Relaxed crystal structures

InTeI (P21/c), relaxed in HSE06+D3:
{"group": "P2_1/c", "cell": {"a": 7.745, "b": 7.603, "c": 8.355, "beta": 117.11}, "sites": [["In", "4e", 0.0315, 0.1977, 0.3866], ["Te", "4e", 0.2006, 0.6374, 0.9367], ["I", "4e", 0.3426, 0.106, 0.1068]]}

InTeI (Pnnm), relaxed in HSE06+D3:
{"group": "Pnnm", "cell": {"a": 6.427, "b": 15.697, "c": 4.283}, "sites": [["In", "4g", 0.5194, 0.1932, 0], ["Te", "4g", 0.787, 0.1564, 0.5], ["I", "4g", 0.2328, 0.0667, 0]]}

InSeI (Pnnm), relaxed in HSE06+D3:
{"group": "Pnnm", "cell": {"a": 6.162, "b": 15.85, "c": 4.048}, "sites": [["In", "4g", 0.5187, 0.1937, 0], ["Se", "4g", 0.7808, 0.1693, 0.5], ["I", "4g", 0.2291, 0.0679, 0]]}

InTeI (Pca21), relaxed in HSE06+D3:
{"group": "Pca2_1", "cell": {"a": 7.49, "b": 8.456, "c": 7.108}, "sites": [["In", "4a", 0.0897, 0.1166, 0], ["Te", "4a", 0.0576, 0.1722, 0.3878], ["I", "4a", 0.9059, 0.3595, 0.845]]}

InTeI (Cmc21), relaxed in HSE06+D3:
{"group": "Cmc2_1", "cell": {"a": 4.289, "b": 15.804, "c": 6.384}, "sites": [["In", "4a", 0, 0.1934, 0.519], ["Te", "4a", 0, 0.6567, 0.7877], ["I", "4a", 0, 0.0674, 0.2311]]}

InTeI (Cmc21), relaxed in rev-vdW-DF2:
{"group": "Cmc2_1", "cell": {"a": 4.382, "b": 16.169, "c": 6.466}, "sites": [["In", "4a", 0, 0.1938, 0.519], ["Te", "4a", 0, 0.6563, 0.788], ["I", "4a", 0, 0.0683, 0.2292]]}
